Relaxed structures from a DFT study of these cases:
- a 2-atom Al cluster on bare Si(100), with buckled dimers (p(2×2))
- a single Al adatom on bare Si(100), with buckled dimers (p(2×2))
- a 3-atom Al cluster on bare Si(100), with buckled dimers (p(2×2))
- a 4-atom Al cluster on bare Si(100), with buckled dimers (p(2×2))
- a 5-atom Al cluster on bare Si(100), with buckled dimers (p(2×2))
- a 6-atom Al cluster on bare Si(100), with buckled dimers (p(2×2))

They can include metastable forms and reference structures, such as a clean host or a free molecule. Learned potentials proposed many of the starting structures, and made any amorphous part.

A slab (Al5H16Si56, net moment 1 μB), relaxed in r2SCAN+rVV10 with the first 32 atoms held:
77
Lattice="10.8715 0 0 0 10.8715 0 0 0 27.7" pbc="T T F"
H 0.814 0.798 2.007
H 6.227 0.815 2
H 1.92 1.904 2.007
H 7.338 1.927 2
H 3.515 3.532 2.007
H 8.969 3.509 2
H 4.622 4.638 2.007
H 10.08 4.621 2
H 6.25 6.233 2.007
H 0.791 6.251 2
H 7.356 7.34 2.007
H 1.903 7.362 2
H 3.533 8.945 2
H 8.951 8.968 2.007
H 4.644 10.056 2
H 10.057 10.074 2.007
Si 0 0 2.928
Si 5.436 0 2.928
Si 2.718 2.718 2.928
Si 8.154 2.718 2.928
Si 0 5.436 2.928
Si 5.436 5.436 2.928
Si 2.718 8.154 2.928
Si 8.154 8.154 2.928
Si 4.077 1.359 4.287
Si 9.513 1.359 4.287
Si 1.359 4.077 4.287
Si 6.795 4.077 4.287
Si 4.077 6.795 4.287
Si 9.513 6.795 4.287
Si 1.359 9.513 4.287
Si 6.795 9.513 4.287
Si 2.734 0.002 5.647
Si 8.127 0.02 5.644
Si 5.467 2.677 5.642
Si 10.847 2.749 5.644
Si 2.699 5.446 5.638
Si 8.191 5.41 5.642
Si 0.003 8.133 5.649
Si 5.422 8.178 5.638
Si 1.36 1.393 6.939
Si 4.076 4.05 6.907
Si 6.818 6.798 6.908
Si 9.483 9.508 6.94
Si 6.804 1.352 7.099
Si 9.517 4.072 7.099
Si 1.331 6.766 7.059
Si 4.101 9.545 7.057
Si 10.824 0.049 8.215
Si 5.493 5.378 8.174
Si 2.723 2.746 8.286
Si 8.125 8.149 8.288
Si 2.729 8.143 8.359
Si 8.163 2.71 8.501
Si 0.005 5.41 8.525
Si 5.459 10.868 8.522
Si 4.17 6.704 9.525
Si 1.296 9.578 9.564
Si 6.73 4.141 9.744
Si 9.591 1.286 9.776
Si 4.032 1.451 9.751
Si 1.482 4.04 9.825
Si 9.422 6.841 9.756
Si 6.83 9.392 9.82
Si 2.23 0.453 10.87
Si 4.894 3.304 10.929
Si 7.567 5.977 10.925
Si 10.411 8.655 10.869
Si 0.528 2.202 10.986
Si 3.248 5.069 11.03
Si 5.805 7.626 11.029
Si 8.661 10.353 10.98
Al 3.558 7.316 12.061
Al 1.655 9.22 12.294
Al 0.956 1.015 13.084
Al 9.823 9.934 13.087
Al 0.792 10.034 14.812

A slab (Al5H16Si56, net moment 1 μB), relaxed in PBEsol with the first 32 atoms held:
77
Lattice="10.8715 0 0 0 10.8715 0 0 0 27.7" pbc="T T F"
H 0.814 0.798 2.007
H 6.227 0.815 2
H 1.92 1.904 2.007
H 7.338 1.927 2
H 3.515 3.532 2.007
H 8.969 3.509 2
H 4.622 4.638 2.007
H 10.08 4.621 2
H 6.25 6.233 2.007
H 0.791 6.251 2
H 7.356 7.34 2.007
H 1.903 7.362 2
H 3.533 8.945 2
H 8.951 8.968 2.007
H 4.644 10.056 2
H 10.057 10.074 2.007
Si 0 0 2.928
Si 5.436 0 2.928
Si 2.718 2.718 2.928
Si 8.154 2.718 2.928
Si 0 5.436 2.928
Si 5.436 5.436 2.928
Si 2.718 8.154 2.928
Si 8.154 8.154 2.928
Si 4.077 1.359 4.287
Si 9.513 1.359 4.287
Si 1.359 4.077 4.287
Si 6.795 4.077 4.287
Si 4.077 6.795 4.287
Si 9.513 6.795 4.287
Si 1.359 9.513 4.287
Si 6.795 9.513 4.287
Si 8.115 0.014 5.641
Si 5.44 2.687 5.646
Si 10.855 2.759 5.634
Si 2.689 5.438 5.645
Si 8.186 5.431 5.64
Si 0.016 8.112 5.641
Si 5.428 8.189 5.641
Si 2.756 10.858 5.633
Si 1.395 1.397 6.893
Si 4.029 4.028 6.945
Si 6.838 6.839 6.925
Si 9.465 9.464 6.905
Si 6.757 1.333 7.077
Si 9.543 4.116 7.07
Si 1.335 6.754 7.076
Si 4.112 9.547 7.069
Si 5.438 5.437 8.125
Si 10.868 10.87 8.069
Si 2.691 2.692 8.353
Si 8.158 2.721 8.36
Si 2.72 8.159 8.358
Si 8.162 8.162 8.354
Si 5.435 -0.001 8.569
Si -0.001 5.435 8.569
Si 9.607 1.27 9.521
Si 1.27 9.608 9.52
Si 6.76 4.192 9.563
Si 4.193 6.763 9.559
Si 3.944 1.377 9.864
Si 1.376 3.944 9.864
Si 9.461 6.888 9.859
Si 6.887 9.46 9.861
Si 4.967 3.281 10.874
Si 3.284 4.965 10.862
Si 7.607 5.92 11.002
Si 5.921 7.603 11.004
Si 10.472 8.736 11.01
Si 8.734 10.473 11.014
Si 2.116 0.374 11.058
Si 0.376 2.113 11.055
Al 8.981 1.831 12.095
Al 1.833 8.983 12.094
Al 7.124 3.826 12.242
Al 3.819 7.117 12.235
Al 4.636 4.633 13.137

A slab (Al5H16Si56, net moment 1 μB), relaxed in rev-vdW-DF2 with the first 32 atoms held:
77
Lattice="10.8715 0 0 0 10.8715 0 0 0 27.7" pbc="T T F"
H 0.814 0.798 2.007
H 6.227 0.815 2
H 1.92 1.904 2.007
H 7.338 1.927 2
H 3.515 3.532 2.007
H 8.969 3.509 2
H 4.622 4.638 2.007
H 10.08 4.621 2
H 6.25 6.233 2.007
H 0.791 6.251 2
H 7.356 7.34 2.007
H 1.903 7.362 2
H 3.533 8.945 2
H 8.951 8.968 2.007
H 4.644 10.056 2
H 10.057 10.074 2.007
Si 0 0 2.928
Si 5.436 0 2.928
Si 2.718 2.718 2.928
Si 8.154 2.718 2.928
Si 0 5.436 2.928
Si 5.436 5.436 2.928
Si 2.718 8.154 2.928
Si 8.154 8.154 2.928
Si 4.077 1.359 4.287
Si 9.513 1.359 4.287
Si 1.359 4.077 4.287
Si 6.795 4.077 4.287
Si 4.077 6.795 4.287
Si 9.513 6.795 4.287
Si 1.359 9.513 4.287
Si 6.795 9.513 4.287
Si 10.856 2.758 5.648
Si 2.753 10.861 5.649
Si 8.118 0.011 5.656
Si 5.441 2.685 5.659
Si 2.69 5.437 5.659
Si 8.186 5.432 5.653
Si 0.015 8.114 5.655
Si 5.427 8.19 5.652
Si 1.391 1.395 6.923
Si 6.836 6.84 6.946
Si 9.472 9.467 6.936
Si 4.034 4.029 6.968
Si 6.762 1.335 7.101
Si 9.539 4.111 7.095
Si 1.338 6.759 7.101
Si 4.107 9.542 7.095
Si 10.87 10.87 8.125
Si 5.44 5.44 8.159
Si 2.692 2.692 8.387
Si 8.156 2.722 8.408
Si 2.721 8.156 8.407
Si 8.162 8.162 8.388
Si 10.87 5.435 8.599
Si 5.435 10.87 8.599
Si 9.605 1.271 9.585
Si 6.751 4.196 9.617
Si 4.194 6.75 9.617
Si 1.272 9.607 9.585
Si 3.951 1.378 9.91
Si 1.38 3.952 9.911
Si 9.459 6.881 9.907
Si 6.881 9.46 9.907
Si 4.974 3.277 10.948
Si 3.276 4.975 10.952
Si 2.129 0.375 11.129
Si 0.376 2.127 11.124
Si 7.611 5.91 11.078
Si 5.912 7.609 11.074
Si 10.472 8.724 11.079
Si 8.722 10.473 11.084
Al 8.987 1.826 12.203
Al 1.826 8.987 12.203
Al 7.125 3.817 12.336
Al 3.816 7.124 12.334
Al 4.585 4.583 13.279

A slab (Al5H16Si56, net moment 1 μB), relaxed in PBEsol with the first 32 atoms held:
77
Lattice="10.8715 0 0 0 10.8715 0 0 0 27.7" pbc="T T F"
H 0.814 0.798 2.007
H 6.227 0.815 2
H 1.92 1.904 2.007
H 7.338 1.927 2
H 3.515 3.532 2.007
H 8.969 3.509 2
H 4.622 4.638 2.007
H 10.08 4.621 2
H 6.25 6.233 2.007
H 0.791 6.251 2
H 7.356 7.34 2.007
H 1.903 7.362 2
H 3.533 8.945 2
H 8.951 8.968 2.007
H 4.644 10.056 2
H 10.057 10.074 2.007
Si 0 0 2.928
Si 5.436 0 2.928
Si 2.718 2.718 2.928
Si 8.154 2.718 2.928
Si 0 5.436 2.928
Si 5.436 5.436 2.928
Si 2.718 8.154 2.928
Si 8.154 8.154 2.928
Si 4.077 1.359 4.287
Si 9.513 1.359 4.287
Si 1.359 4.077 4.287
Si 6.795 4.077 4.287
Si 4.077 6.795 4.287
Si 9.513 6.795 4.287
Si 1.359 9.513 4.287
Si 6.795 9.513 4.287
Si 2.738 -0.001 5.647
Si 8.126 0.018 5.64
Si 5.461 2.677 5.636
Si 10.86 2.747 5.644
Si 8.192 5.41 5.635
Si 2.688 5.456 5.636
Si -0.001 8.135 5.644
Si 5.416 8.181 5.635
Si 1.376 1.389 6.947
Si 4.063 4.051 6.895
Si 6.836 6.82 6.894
Si 9.491 9.514 6.936
Si 6.789 1.345 7.081
Si 9.521 4.074 7.076
Si 1.32 6.775 7.06
Si 4.091 9.536 7.06
Si 5.481 5.402 8.13
Si 10.822 0.058 8.212
Si 2.722 2.77 8.315
Si 8.129 8.164 8.293
Si 8.177 2.687 8.446
Si 2.688 8.172 8.375
Si 10.858 5.414 8.51
Si 5.468 10.848 8.51
Si 4.143 6.712 9.492
Si 1.256 9.597 9.607
Si 9.571 1.28 9.747
Si 6.783 4.162 9.665
Si 9.423 6.85 9.749
Si 3.988 1.351 9.773
Si 1.423 4.029 9.826
Si 6.838 9.399 9.825
Si 4.753 3.416 10.489
Si 7.547 5.995 10.898
Si 10.39 8.644 10.92
Si 2.166 0.468 10.964
Si 0.448 2.224 11.022
Si 3.178 5.106 11.007
Si 5.786 7.621 10.994
Si 8.65 10.38 11.002
Al 3.533 7.385 12.013
Al 1.596 9.205 12.401
Al 9.785 9.988 13.128
Al 0.832 1.112 13.161
Al 0.853 10.045 14.79

A slab (Al5H16Si56, net moment 1 μB), relaxed in rev-vdW-DF2 with the first 32 atoms held:
77
Lattice="10.8715 0 0 0 10.8715 0 0 0 27.7" pbc="T T F"
H 0.814 0.798 2.007
H 6.227 0.815 2
H 1.92 1.904 2.007
H 7.338 1.927 2
H 3.515 3.532 2.007
H 8.969 3.509 2
H 4.622 4.638 2.007
H 10.08 4.621 2
H 6.25 6.233 2.007
H 0.791 6.251 2
H 7.356 7.34 2.007
H 1.903 7.362 2
H 3.533 8.945 2
H 8.951 8.968 2.007
H 4.644 10.056 2
H 10.057 10.074 2.007
Si 0 0 2.928
Si 5.436 0 2.928
Si 2.718 2.718 2.928
Si 8.154 2.718 2.928
Si 0 5.436 2.928
Si 5.436 5.436 2.928
Si 2.718 8.154 2.928
Si 8.154 8.154 2.928
Si 4.077 1.359 4.287
Si 9.513 1.359 4.287
Si 1.359 4.077 4.287
Si 6.795 4.077 4.287
Si 4.077 6.795 4.287
Si 9.513 6.795 4.287
Si 1.359 9.513 4.287
Si 6.795 9.513 4.287
Si 2.7 5.447 5.65
Si 2.733 0.002 5.657
Si 8.127 0.019 5.654
Si 5.466 2.677 5.651
Si 10.848 2.749 5.653
Si 8.191 5.41 5.651
Si 0.003 8.134 5.658
Si 5.422 8.176 5.651
Si 4.077 4.047 6.928
Si 6.822 6.798 6.931
Si 1.36 1.392 6.958
Si 9.484 9.508 6.962
Si 6.801 1.351 7.113
Si 9.518 4.075 7.114
Si 1.332 6.77 7.076
Si 4.096 9.543 7.075
Si 10.821 0.052 8.245
Si 5.491 5.38 8.206
Si 2.719 2.749 8.315
Si 8.122 8.154 8.32
Si 2.723 8.148 8.393
Si 8.161 2.712 8.519
Si 0.006 5.416 8.546
Si 5.453 10.869 8.542
Si 4.165 6.707 9.564
Si 1.291 9.584 9.61
Si 9.584 1.294 9.807
Si 4.027 1.446 9.785
Si 6.731 4.131 9.785
Si 9.427 6.842 9.791
Si 1.479 4.049 9.855
Si 6.822 9.4 9.852
Si 2.225 0.459 10.93
Si 10.4 8.665 10.922
Si 0.513 2.221 11.028
Si 4.9 3.286 10.99
Si 7.577 5.97 10.971
Si 8.64 10.373 11.031
Si 3.248 5.068 11.072
Si 5.806 7.628 11.068
Al 3.557 7.316 12.14
Al 1.652 9.221 12.366
Al 0.921 1.059 13.163
Al 9.774 9.977 13.17
Al 0.796 10.027 14.892

A slab (Al6H16Si56), relaxed in r2SCAN+rVV10 with the first 32 atoms held:
78
Lattice="10.8715 0 0 0 10.8715 0 0 0 27.7" pbc="T T F"
H 0.814 0.798 2.007
H 6.227 0.815 2
H 1.92 1.904 2.007
H 7.338 1.927 2
H 3.515 3.532 2.007
H 8.969 3.509 2
H 4.622 4.638 2.007
H 10.08 4.621 2
H 6.25 6.233 2.007
H 0.791 6.251 2
H 7.356 7.34 2.007
H 1.903 7.362 2
H 3.533 8.945 2
H 8.951 8.968 2.007
H 4.644 10.056 2
H 10.057 10.074 2.007
Si 0 0 2.928
Si 5.436 0 2.928
Si 2.718 2.718 2.928
Si 8.154 2.718 2.928
Si 0 5.436 2.928
Si 5.436 5.436 2.928
Si 2.718 8.154 2.928
Si 8.154 8.154 2.928
Si 4.077 1.359 4.287
Si 9.513 1.359 4.287
Si 1.359 4.077 4.287
Si 6.795 4.077 4.287
Si 4.077 6.795 4.287
Si 9.513 6.795 4.287
Si 1.359 9.513 4.287
Si 6.795 9.513 4.287
Si 8.146 0.022 5.649
Si 5.446 2.727 5.644
Si 10.864 2.713 5.634
Si 8.188 5.396 5.645
Si 5.391 8.182 5.627
Si 2.704 5.469 5.664
Si 0.039 8.126 5.651
Si 2.719 10.846 5.659
Si 6.77 6.784 6.87
Si 9.559 9.53 6.931
Si 1.334 1.34 6.96
Si 6.799 1.395 7.042
Si 4.085 4.104 6.966
Si 9.56 4.053 7.062
Si 1.37 6.807 7.115
Si 4.025 9.468 7.079
Si 8.14 8.148 8.131
Si 2.677 2.75 8.238
Si 5.401 0.012 8.347
Si 5.425 5.527 8.289
Si 0.003 10.846 8.355
Si 8.211 2.705 8.46
Si 0.047 5.39 8.488
Si 2.689 8.145 8.604
Si 6.852 9.47 9.523
Si 3.932 1.35 9.605
Si 6.827 4.225 9.641
Si 9.391 6.834 9.597
Si 9.555 1.259 9.813
Si 1.481 3.993 9.832
Si 4.145 6.728 9.885
Si 1.268 9.583 9.931
Si 5.014 3.158 10.731
Si 5.872 7.9 11.022
Si 8.502 10.34 11.03
Si 0.473 2.232 11.083
Si 3.328 4.847 11.145
Si 7.534 6.169 11.082
Si 10.222 8.579 11.055
Si 2.261 0.532 11.18
Al 6.253 10.136 12.102
Al 9.71 3.7 12.203
Al 9.816 6.384 12.155
Al 6.987 3.974 12.35
Al 4.349 1.186 12.412
Al 4.452 3.735 13.167

A slab (Al6H16Si56), relaxed in r2SCAN+rVV10 with the first 32 atoms held:
78
Lattice="10.8715 0 0 0 10.8715 0 0 0 27.7" pbc="T T F"
H 0.814 0.798 2.007
H 6.227 0.815 2
H 1.92 1.904 2.007
H 7.338 1.927 2
H 3.515 3.532 2.007
H 8.969 3.509 2
H 4.622 4.638 2.007
H 10.08 4.621 2
H 6.25 6.233 2.007
H 0.791 6.251 2
H 7.356 7.34 2.007
H 1.903 7.362 2
H 3.533 8.945 2
H 8.951 8.968 2.007
H 4.644 10.056 2
H 10.057 10.074 2.007
Si 0 0 2.928
Si 5.436 0 2.928
Si 2.718 2.718 2.928
Si 8.154 2.718 2.928
Si 0 5.436 2.928
Si 5.436 5.436 2.928
Si 2.718 8.154 2.928
Si 8.154 8.154 2.928
Si 4.077 1.359 4.287
Si 9.513 1.359 4.287
Si 1.359 4.077 4.287
Si 6.795 4.077 4.287
Si 4.077 6.795 4.287
Si 9.513 6.795 4.287
Si 1.359 9.513 4.287
Si 6.795 9.513 4.287
Si 2.745 -0.001 5.648
Si 8.127 0.002 5.648
Si 5.45 2.678 5.64
Si 10.866 2.749 5.648
Si 2.682 5.446 5.64
Si 8.19 5.426 5.64
Si 0.005 8.123 5.648
Si 5.422 8.194 5.64
Si 1.393 1.397 6.949
Si 4.04 4.037 6.909
Si 6.832 6.835 6.909
Si 9.478 9.475 6.949
Si 6.767 1.321 7.077
Si 9.547 4.108 7.077
Si 1.325 6.764 7.076
Si 4.104 9.551 7.076
Si 5.436 5.436 8.1
Si -0.001 0.001 8.174
Si 2.736 2.736 8.357
Si 8.146 2.727 8.364
Si 2.726 8.146 8.364
Si 8.136 8.136 8.357
Si 5.436 0 8.578
Si 0 5.436 8.579
Si 6.704 4.169 9.55
Si 9.569 1.304 9.593
Si 4.168 6.704 9.55
Si 1.303 9.569 9.591
Si 4.049 1.478 9.879
Si 1.478 4.049 9.878
Si 9.394 6.823 9.88
Si 6.822 9.394 9.877
Si 2.168 0.489 10.964
Si 0.489 2.17 10.965
Si 10.382 8.705 10.966
Si 8.701 10.383 10.964
Si 5.057 3.305 11.075
Si 3.305 5.056 11.075
Si 7.568 5.814 11.075
Si 5.816 7.567 11.075
Al 7.322 3.549 12.108
Al 3.552 7.32 12.107
Al 9.269 1.601 12.242
Al 1.606 9.267 12.236
Al 1.081 1.09 13.398
Al 9.778 9.791 13.397

A slab (Al6H16Si56), relaxed in r2SCAN+rVV10 with the first 32 atoms held:
78
Lattice="10.8715 0 0 0 10.8715 0 0 0 27.7" pbc="T T F"
H 0.814 0.798 2.007
H 6.227 0.815 2
H 1.92 1.904 2.007
H 7.338 1.927 2
H 3.515 3.532 2.007
H 8.969 3.509 2
H 4.622 4.638 2.007
H 10.08 4.621 2
H 6.25 6.233 2.007
H 0.791 6.251 2
H 7.356 7.34 2.007
H 1.903 7.362 2
H 3.533 8.945 2
H 8.951 8.968 2.007
H 4.644 10.056 2
H 10.057 10.074 2.007
Si 0 0 2.928
Si 5.436 0 2.928
Si 2.718 2.718 2.928
Si 8.154 2.718 2.928
Si 0 5.436 2.928
Si 5.436 5.436 2.928
Si 2.718 8.154 2.928
Si 8.154 8.154 2.928
Si 4.077 1.359 4.287
Si 9.513 1.359 4.287
Si 1.359 4.077 4.287
Si 6.795 4.077 4.287
Si 4.077 6.795 4.287
Si 9.513 6.795 4.287
Si 1.359 9.513 4.287
Si 6.795 9.513 4.287
Si 8.13 0.023 5.645
Si 5.469 2.675 5.643
Si 10.828 2.762 5.644
Si 2.697 5.451 5.631
Si 0.003 8.129 5.643
Si 2.737 10.869 5.637
Si 8.187 5.417 5.651
Si 5.438 8.162 5.652
Si 1.351 1.39 6.904
Si 4.088 4.07 6.893
Si 9.472 9.488 6.931
Si 6.833 6.791 6.958
Si 4.102 9.538 7.045
Si 6.817 1.36 7.105
Si 9.507 4.092 7.117
Si 1.317 6.754 7.053
Si 10.816 0.046 8.173
Si 2.663 2.796 8.219
Si 5.514 5.338 8.218
Si 2.743 8.11 8.332
Si 8.152 8.159 8.338
Si 8.148 2.739 8.53
Si 5.47 10.852 8.5
Si 10.844 5.455 8.552
Si 4.187 6.69 9.526
Si 1.29 9.536 9.519
Si 4.034 1.523 9.601
Si 9.609 1.293 9.724
Si 1.44 4.04 9.808
Si 6.825 4.246 9.843
Si 6.798 9.375 9.847
Si 9.362 6.817 9.855
Si 2.202 0.505 10.704
Si 4.906 3.303 10.937
Si 10.398 8.715 10.897
Si 0.497 2.212 11.018
Si 3.207 5.062 11.016
Si 5.909 7.507 11.029
Si 8.609 10.43 10.961
Si 7.72 5.871 11.326
Al 3.663 7.316 12.016
Al 1.782 9.209 12.172
Al 3.569 1.98 12.492
Al 1.182 1.044 13.111
Al 9.74 10.283 13.083
Al 0.77 9.689 14.601

A slab (Al6H16Si56), relaxed in PBEsol with the first 32 atoms held:
78
Lattice="10.8715 0 0 0 10.8715 0 0 0 27.7" pbc="T T F"
H 0.814 0.798 2.007
H 6.227 0.815 2
H 1.92 1.904 2.007
H 7.338 1.927 2
H 3.515 3.532 2.007
H 8.969 3.509 2
H 4.622 4.638 2.007
H 10.08 4.621 2
H 6.25 6.233 2.007
H 0.791 6.251 2
H 7.356 7.34 2.007
H 1.903 7.362 2
H 3.533 8.945 2
H 8.951 8.968 2.007
H 4.644 10.056 2
H 10.057 10.074 2.007
Si 0 0 2.928
Si 5.436 0 2.928
Si 2.718 2.718 2.928
Si 8.154 2.718 2.928
Si 0 5.436 2.928
Si 5.436 5.436 2.928
Si 2.718 8.154 2.928
Si 8.154 8.154 2.928
Si 4.077 1.359 4.287
Si 9.513 1.359 4.287
Si 1.359 4.077 4.287
Si 6.795 4.077 4.287
Si 4.077 6.795 4.287
Si 9.513 6.795 4.287
Si 1.359 9.513 4.287
Si 6.795 9.513 4.287
Si 8.127 0.002 5.644
Si 5.451 2.676 5.636
Si 10.867 2.748 5.646
Si 2.679 5.448 5.635
Si 8.193 5.424 5.635
Si 0.005 8.124 5.646
Si 5.421 8.196 5.636
Si 2.745 10.87 5.644
Si 1.396 1.397 6.947
Si 4.032 4.032 6.896
Si 6.84 6.84 6.896
Si 9.476 9.476 6.947
Si 6.765 1.318 7.069
Si 9.551 4.111 7.07
Si 1.321 6.761 7.07
Si 4.107 9.554 7.069
Si 5.436 5.436 8.065
Si 0 0.001 8.171
Si 8.142 2.73 8.347
Si 2.73 8.143 8.347
Si 2.734 2.735 8.353
Si 8.138 8.137 8.353
Si 5.436 0 8.569
Si 0 5.436 8.572
Si 6.698 4.175 9.521
Si 4.173 6.697 9.521
Si 9.565 1.312 9.579
Si 1.307 9.561 9.578
Si 4.055 1.484 9.864
Si 1.483 4.052 9.867
Si 9.389 6.82 9.867
Si 6.817 9.388 9.863
Si 2.168 0.491 10.928
Si 0.493 2.167 10.942
Si 10.378 8.706 10.942
Si 8.702 10.382 10.928
Si 5.058 3.315 11.049
Si 5.814 7.557 11.049
Si 3.313 5.059 11.053
Si 7.559 5.813 11.053
Al 7.335 3.538 12.076
Al 3.538 7.333 12.076
Al 9.276 1.587 12.241
Al 1.598 9.283 12.237
Al 1.092 1.089 13.376
Al 9.775 9.787 13.375

A slab (Al6H16Si56), relaxed in rev-vdW-DF2 with the first 32 atoms held:
78
Lattice="10.8715 0 0 0 10.8715 0 0 0 27.7" pbc="T T F"
H 0.814 0.798 2.007
H 6.227 0.815 2
H 1.92 1.904 2.007
H 7.338 1.927 2
H 3.515 3.532 2.007
H 8.969 3.509 2
H 4.622 4.638 2.007
H 10.08 4.621 2
H 6.25 6.233 2.007
H 0.791 6.251 2
H 7.356 7.34 2.007
H 1.903 7.362 2
H 3.533 8.945 2
H 8.951 8.968 2.007
H 4.644 10.056 2
H 10.057 10.074 2.007
Si 0 0 2.928
Si 5.436 0 2.928
Si 2.718 2.718 2.928
Si 8.154 2.718 2.928
Si 0 5.436 2.928
Si 5.436 5.436 2.928
Si 2.718 8.154 2.928
Si 8.154 8.154 2.928
Si 4.077 1.359 4.287
Si 9.513 1.359 4.287
Si 1.359 4.077 4.287
Si 6.795 4.077 4.287
Si 4.077 6.795 4.287
Si 9.513 6.795 4.287
Si 1.359 9.513 4.287
Si 6.795 9.513 4.287
Si 5.45 2.678 5.65
Si 2.682 5.446 5.65
Si 8.19 5.426 5.65
Si 5.422 8.194 5.65
Si 2.745 0 5.658
Si 8.127 0.001 5.658
Si 10.867 2.749 5.658
Si 0.005 8.123 5.658
Si 4.039 4.036 6.927
Si 6.833 6.836 6.927
Si 1.395 1.398 6.969
Si 9.477 9.474 6.969
Si 6.769 1.323 7.094
Si 9.545 4.106 7.094
Si 1.326 6.766 7.094
Si 4.103 9.549 7.094
Si 5.436 5.436 8.123
Si 0 0.001 8.2
Si 2.736 2.736 8.386
Si 8.145 2.727 8.396
Si 2.727 8.145 8.396
Si 8.136 8.136 8.386
Si 5.436 0 8.599
Si 0 5.436 8.6
Si 9.571 1.3 9.633
Si 6.703 4.172 9.588
Si 4.169 6.7 9.588
Si 1.3 9.572 9.632
Si 4.051 1.476 9.91
Si 1.477 4.052 9.91
Si 9.395 6.821 9.911
Si 6.82 9.396 9.909
Si 2.173 0.485 11.006
Si 0.486 2.172 11.008
Si 10.385 8.702 11.008
Si 8.697 10.388 11.006
Si 5.058 3.301 11.116
Si 3.299 5.058 11.122
Si 7.573 5.814 11.122
Si 5.814 7.571 11.116
Al 7.327 3.545 12.187
Al 3.546 7.326 12.186
Al 9.273 1.596 12.33
Al 1.601 9.275 12.326
Al 1.134 1.137 13.484
Al 9.732 9.741 13.484

A slab (Al6H16Si56), relaxed in PBEsol with the first 32 atoms held:
78
Lattice="10.8715 0 0 0 10.8715 0 0 0 27.7" pbc="T T F"
H 0.814 0.798 2.007
H 6.227 0.815 2
H 1.92 1.904 2.007
H 7.338 1.927 2
H 3.515 3.532 2.007
H 8.969 3.509 2
H 4.622 4.638 2.007
H 10.08 4.621 2
H 6.25 6.233 2.007
H 0.791 6.251 2
H 7.356 7.34 2.007
H 1.903 7.362 2
H 3.533 8.945 2
H 8.951 8.968 2.007
H 4.644 10.056 2
H 10.057 10.074 2.007
Si 0 0 2.928
Si 5.436 0 2.928
Si 2.718 2.718 2.928
Si 8.154 2.718 2.928
Si 0 5.436 2.928
Si 5.436 5.436 2.928
Si 2.718 8.154 2.928
Si 8.154 8.154 2.928
Si 4.077 1.359 4.287
Si 9.513 1.359 4.287
Si 1.359 4.077 4.287
Si 6.795 4.077 4.287
Si 4.077 6.795 4.287
Si 9.513 6.795 4.287
Si 1.359 9.513 4.287
Si 6.795 9.513 4.287
Si 8.13 0.025 5.641
Si 5.471 2.671 5.638
Si 10.825 2.764 5.64
Si 8.187 5.416 5.647
Si 2.696 5.452 5.629
Si 0.004 8.129 5.64
Si 5.438 8.163 5.649
Si 2.737 10.87 5.634
Si 1.349 1.39 6.897
Si 4.085 4.064 6.885
Si 9.47 9.486 6.926
Si 1.313 6.75 7.048
Si 6.835 6.793 6.954
Si 4.105 9.542 7.036
Si 6.818 1.361 7.1
Si 9.508 4.094 7.111
Si 10.81 0.052 8.166
Si 2.659 2.794 8.212
Si 5.518 5.328 8.203
Si 2.746 8.109 8.313
Si 8.153 8.161 8.336
Si 8.147 2.742 8.519
Si 10.841 5.454 8.547
Si 5.474 10.85 8.488
Si 4.184 6.686 9.499
Si 1.296 9.534 9.496
Si 4.045 1.528 9.583
Si 9.605 1.299 9.714
Si 1.437 4.036 9.797
Si 6.848 4.269 9.826
Si 9.359 6.815 9.846
Si 6.792 9.37 9.835
Si 2.199 0.514 10.672
Si 4.916 3.327 10.89
Si 10.396 8.723 10.869
Si 8.61 10.423 10.937
Si 0.498 2.205 11.005
Si 3.209 5.058 10.994
Si 5.907 7.492 10.997
Si 7.72 5.883 11.327
Al 3.655 7.322 11.992
Al 1.779 9.226 12.138
Al 3.518 2.057 12.44
Al 1.172 1.053 13.116
Al 9.754 10.293 13.059
Al 0.793 9.7 14.6

A slab (Al6H16Si56), relaxed in rev-vdW-DF2 with the first 32 atoms held:
78
Lattice="10.8715 0 0 0 10.8715 0 0 0 27.7" pbc="T T F"
H 0.814 0.798 2.007
H 6.227 0.815 2
H 1.92 1.904 2.007
H 7.338 1.927 2
H 3.515 3.532 2.007
H 8.969 3.509 2
H 4.622 4.638 2.007
H 10.08 4.621 2
H 6.25 6.233 2.007
H 0.791 6.251 2
H 7.356 7.34 2.007
H 1.903 7.362 2
H 3.533 8.945 2
H 8.951 8.968 2.007
H 4.644 10.056 2
H 10.057 10.074 2.007
Si 0 0 2.928
Si 5.436 0 2.928
Si 2.718 2.718 2.928
Si 8.154 2.718 2.928
Si 0 5.436 2.928
Si 5.436 5.436 2.928
Si 2.718 8.154 2.928
Si 8.154 8.154 2.928
Si 4.077 1.359 4.287
Si 9.513 1.359 4.287
Si 1.359 4.077 4.287
Si 6.795 4.077 4.287
Si 4.077 6.795 4.287
Si 9.513 6.795 4.287
Si 1.359 9.513 4.287
Si 6.795 9.513 4.287
Si 2.698 5.451 5.643
Si 2.736 10.87 5.647
Si 8.131 0.022 5.654
Si 5.468 2.675 5.652
Si 10.828 2.763 5.654
Si 8.186 5.418 5.66
Si 0.004 8.13 5.654
Si 5.437 8.163 5.662
Si 1.351 1.391 6.926
Si 4.088 4.069 6.914
Si 6.833 6.793 6.977
Si 9.471 9.486 6.953
Si 6.816 1.359 7.119
Si 9.507 4.095 7.133
Si 1.318 6.755 7.072
Si 4.099 9.537 7.061
Si 10.811 0.05 8.204
Si 5.518 5.336 8.246
Si 2.663 2.797 8.251
Si 2.743 8.111 8.365
Si 8.153 8.156 8.37
Si 8.144 2.742 8.55
Si 5.467 10.85 8.518
Si 10.842 5.46 8.577
Si 4.036 1.517 9.636
Si 4.189 6.689 9.566
Si 1.284 9.538 9.559
Si 9.603 1.3 9.758
Si 1.435 4.044 9.843
Si 6.838 4.252 9.88
Si 9.361 6.812 9.897
Si 6.789 9.375 9.877
Si 2.2 0.512 10.757
Si 4.915 3.298 10.971
Si 10.392 8.713 10.957
Si 8.592 10.441 11.002
Si 0.483 2.226 11.069
Si 3.205 5.062 11.065
Si 5.918 7.5 11.073
Si 7.741 5.854 11.408
Al 3.673 7.318 12.1
Al 1.784 9.207 12.222
Al 3.591 1.983 12.59
Al 1.14 1.088 13.202
Al 9.676 10.304 13.164
Al 0.747 9.681 14.68
